Relaxed structures from a DFT study of SiHBr adsorbed on Mo(110)

They can include metastable forms and reference structures, such as a clean host or a free molecule. Learned potentials proposed many of the starting structures, and made any amorphous part.

A slab (BrHMo64Si), relaxed in rev-vdW-DF2 with the first 32 atoms held:
67
Lattice="10.9074 0 0 -3.6358 10.2836 0 0 0 25" pbc="T T F"
Mo 0 0 6
Mo 2.727 0 6
Mo 5.454 0 6
Mo 8.181 0 6
Mo -0.909 2.571 6
Mo 1.818 2.571 6
Mo 4.545 2.571 6
Mo 7.272 2.571 6
Mo -1.818 5.142 6
Mo 0.909 5.142 6
Mo 3.636 5.142 6
Mo 6.363 5.142 6
Mo -2.727 7.713 6
Mo 0 7.713 6
Mo 2.727 7.713 6
Mo 5.454 7.713 6
Mo 0.909 1.285 8.226
Mo 3.636 1.285 8.226
Mo 6.363 1.285 8.226
Mo 9.089 1.285 8.226
Mo 0 3.856 8.226
Mo 2.727 3.856 8.226
Mo 5.454 3.856 8.226
Mo 8.181 3.856 8.226
Mo -0.909 6.427 8.226
Mo 1.818 6.427 8.226
Mo 4.545 6.427 8.226
Mo 7.272 6.427 8.226
Mo -1.818 8.998 8.226
Mo 0.909 8.998 8.226
Mo 3.636 8.998 8.226
Mo 6.363 8.998 8.226
Mo -0.888 2.595 10.42
Mo -1.818 5.147 10.448
Mo 2.712 7.678 10.421
Mo 0 0.014 10.462
Mo 2.722 0.001 10.462
Mo 5.449 0 10.463
Mo 8.185 0.001 10.457
Mo 1.827 2.568 10.466
Mo 4.556 2.566 10.473
Mo 7.278 2.576 10.46
Mo 0.908 5.14 10.455
Mo 3.627 5.132 10.455
Mo 6.353 5.15 10.477
Mo -0.008 7.711 10.457
Mo 5.451 7.714 10.5
Mo 8.16 7.727 10.487
Mo 0.921 1.27 12.613
Mo 3.646 1.279 12.608
Mo 9.142 1.336 12.591
Mo 5.47 3.822 12.587
Mo 0 3.851 12.576
Mo 2.716 3.861 12.6
Mo 8.167 3.867 12.608
Mo -0.901 6.43 12.604
Mo 1.844 6.428 12.594
Mo 7.371 6.361 12.629
Mo -1.822 9.012 12.594
Mo 0.881 9.013 12.605
Mo 3.539 8.965 12.588
Mo 6.369 1.284 12.685
Mo 4.5 6.471 12.66
Mo 6.288 9.048 12.752
Si 8.088 0.076 14.42
Br 6.098 7.135 14.741
H 4.459 10.281 15.922

A slab (BrHMo64Si), relaxed in rev-vdW-DF2 with the first 32 atoms held:
67
Lattice="10.9074 0 0 -3.6358 10.2836 0 0 0 25" pbc="T T F"
Mo 0 0 6
Mo 2.727 0 6
Mo 5.454 0 6
Mo 8.181 0 6
Mo -0.909 2.571 6
Mo 1.818 2.571 6
Mo 4.545 2.571 6
Mo 7.272 2.571 6
Mo -1.818 5.142 6
Mo 0.909 5.142 6
Mo 3.636 5.142 6
Mo 6.363 5.142 6
Mo -2.727 7.713 6
Mo 0 7.713 6
Mo 2.727 7.713 6
Mo 5.454 7.713 6
Mo 0.909 1.285 8.226
Mo 3.636 1.285 8.226
Mo 6.363 1.285 8.226
Mo 9.089 1.285 8.226
Mo 0 3.856 8.226
Mo 2.727 3.856 8.226
Mo 5.454 3.856 8.226
Mo 8.181 3.856 8.226
Mo -0.909 6.427 8.226
Mo 1.818 6.427 8.226
Mo 4.545 6.427 8.226
Mo 7.272 6.427 8.226
Mo -1.818 8.998 8.226
Mo 0.909 8.998 8.226
Mo 3.636 8.998 8.226
Mo 6.363 8.998 8.226
Mo 5.472 0.026 10.432
Mo 9.073 5.12 10.44
Mo 0.003 7.723 10.435
Mo 2.729 0.005 10.473
Mo -0.902 2.564 10.469
Mo 1.818 2.574 10.458
Mo 4.54 2.575 10.466
Mo 7.275 2.575 10.468
Mo 0.903 5.146 10.469
Mo 6.354 5.144 10.467
Mo 3.626 5.15 10.467
Mo -2.721 7.71 10.468
Mo 2.728 7.714 10.473
Mo 5.457 7.714 10.457
Mo -3.622 10.277 10.47
Mo 4.551 10.281 10.465
Mo 0.917 1.283 12.614
Mo 3.619 1.296 12.604
Mo 6.359 1.282 12.595
Mo 9.085 1.286 12.599
Mo 0.019 3.825 12.602
Mo 8.169 3.842 12.59
Mo 2.713 3.88 12.606
Mo 5.455 3.852 12.6
Mo -0.941 6.383 12.623
Mo 4.542 6.436 12.612
Mo 7.234 6.433 12.599
Mo 0.937 9.031 12.608
Mo 3.656 8.989 12.605
Mo 6.383 8.993 12.608
Mo 1.844 6.445 12.65
Mo -1.818 9.015 12.668
H -0.796 6.223 14.447
Si -0.059 7.768 14.464
Br -0.015 7.836 16.704

A slab (BrHMo64Si), relaxed in rev-vdW-DF2 with the first 32 atoms held:
67
Lattice="10.9074 0 0 -3.6358 10.2836 0 0 0 25" pbc="T T F"
Mo 0 0 6
Mo 2.727 0 6
Mo 5.454 0 6
Mo 8.181 0 6
Mo -0.909 2.571 6
Mo 1.818 2.571 6
Mo 4.545 2.571 6
Mo 7.272 2.571 6
Mo -1.818 5.142 6
Mo 0.909 5.142 6
Mo 3.636 5.142 6
Mo 6.363 5.142 6
Mo -2.727 7.713 6
Mo 0 7.713 6
Mo 2.727 7.713 6
Mo 5.454 7.713 6
Mo 0.909 1.285 8.226
Mo 3.636 1.285 8.226
Mo 6.363 1.285 8.226
Mo 9.089 1.285 8.226
Mo 0 3.856 8.226
Mo 2.727 3.856 8.226
Mo 5.454 3.856 8.226
Mo 8.181 3.856 8.226
Mo -0.909 6.427 8.226
Mo 1.818 6.427 8.226
Mo 4.545 6.427 8.226
Mo 7.272 6.427 8.226
Mo -1.818 8.998 8.226
Mo 0.909 8.998 8.226
Mo 3.636 8.998 8.226
Mo 6.363 8.998 8.226
Mo 5.452 0.005 10.446
Mo -1.811 5.141 10.449
Mo 5.474 7.727 10.448
Mo 7.254 10.276 10.447
Mo 2.727 0.001 10.476
Mo 8.172 0.006 10.462
Mo 1.814 2.554 10.463
Mo 4.534 2.58 10.49
Mo 7.259 2.578 10.467
Mo 9.993 2.567 10.461
Mo 0.913 5.134 10.47
Mo 6.366 5.144 10.467
Mo 3.634 5.155 10.46
Mo -2.707 7.715 10.453
Mo 0.012 7.708 10.453
Mo 2.735 7.721 10.463
Mo 3.726 1.205 12.641
Mo 0.847 1.303 12.612
Mo 6.353 1.313 12.611
Mo 9.112 1.278 12.618
Mo 8.185 3.839 12.6
Mo -0.073 3.896 12.602
Mo -0.899 6.419 12.615
Mo 7.33 6.423 12.602
Mo 4.574 6.493 12.63
Mo -1.816 8.96 12.574
Mo 0.912 8.984 12.608
Mo 3.612 9.023 12.594
Mo 6.346 9.009 12.581
Mo 2.669 3.805 12.672
Mo 5.444 3.871 12.683
Mo 1.812 6.418 12.659
H 5.941 5.6 13.678
Si 3.434 5.325 14.468
Br 2.315 1.94 14.719

A slab (BrHMo64Si), relaxed in rev-vdW-DF2 with the first 32 atoms held:
67
Lattice="10.9074 0 0 -3.6358 10.2836 0 0 0 25" pbc="T T F"
Mo 0 0 6
Mo 2.727 0 6
Mo 5.454 0 6
Mo 8.181 0 6
Mo -0.909 2.571 6
Mo 1.818 2.571 6
Mo 4.545 2.571 6
Mo 7.272 2.571 6
Mo -1.818 5.142 6
Mo 0.909 5.142 6
Mo 3.636 5.142 6
Mo 6.363 5.142 6
Mo -2.727 7.713 6
Mo 0 7.713 6
Mo 2.727 7.713 6
Mo 5.454 7.713 6
Mo 0.909 1.285 8.226
Mo 3.636 1.285 8.226
Mo 6.363 1.285 8.226
Mo 9.089 1.285 8.226
Mo 0 3.856 8.226
Mo 2.727 3.856 8.226
Mo 5.454 3.856 8.226
Mo 8.181 3.856 8.226
Mo -0.909 6.427 8.226
Mo 1.818 6.427 8.226
Mo 4.545 6.427 8.226
Mo 7.272 6.427 8.226
Mo -1.818 8.998 8.226
Mo 0.909 8.998 8.226
Mo 3.636 8.998 8.226
Mo 6.363 8.998 8.226
Mo 0.936 5.165 10.427
Mo 4.532 10.25 10.427
Mo 2.714 0.009 10.477
Mo 5.447 0.003 10.471
Mo 10.904 0.003 10.467
Mo 1.814 2.573 10.467
Mo 4.543 2.575 10.461
Mo 7.268 2.556 10.463
Mo 9.99 2.577 10.458
Mo 3.644 5.139 10.46
Mo 6.376 5.132 10.477
Mo -1.805 5.151 10.463
Mo -0.005 7.718 10.471
Mo 2.728 7.712 10.46
Mo 5.46 7.706 10.46
Mo 8.176 7.713 10.461
Mo 9.07 1.217 12.577
Mo 3.606 1.292 12.603
Mo 6.341 1.296 12.603
Mo 2.754 3.844 12.615
Mo 0.058 3.898 12.577
Mo 5.435 3.853 12.621
Mo -0.926 6.444 12.603
Mo 1.81 6.425 12.586
Mo 4.536 6.434 12.594
Mo 7.269 6.446 12.621
Mo -1.834 9.024 12.603
Mo 0.927 8.986 12.609
Mo 3.635 9.007 12.586
Mo 6.383 8.977 12.615
Mo 0.882 1.305 12.678
Mo 8.138 3.887 12.71
Si 9.682 2.794 14.418
H 8.221 3.828 14.526
Br 9.9 2.641 16.642
